Relaxed point defects in BiTe3In2 (P-3m1)

Each is one defect in a periodic cell, named by the atoms that it adds and removes. Nearby atoms may have rearranged, and its site needn't be the most stable one. Unless it was free, the lattice is the bulk crystal's, which may come from another functional.

One interstitial H atom (Bi3HIn6Te9), relaxed in r2SCAN+rVV10 with the lattice free:
19
Lattice="-6.6958 -3.8658 -0.0001 6.6958 -3.8658 0 0 -0.0001 11.404" pbc="T T T"
Te -0.082 -5.152 1.933
Te 4.382 -5.152 1.931
Te 2.15 -1.286 1.931
In 2.117 -6.421 3.754
In -0.082 -2.613 3.754
In 4.415 -2.556 3.754
Te 6.614 -3.903 5.748
Te -2.348 -3.844 5.748
Te 2.184 -3.844 5.748
In -0.082 -5.152 6.846
In 4.382 -5.152 7.56
In 2.15 -1.286 7.56
H -0.082 -5.152 8.571
Te -4.474 -2.616 9.641
Te 4.311 -2.616 9.641
Te -0.082 -2.492 9.641
Bi -2.313 -3.864 11.394
Bi 2.15 -3.864 11.394
Bi 6.614 -3.863 11.394
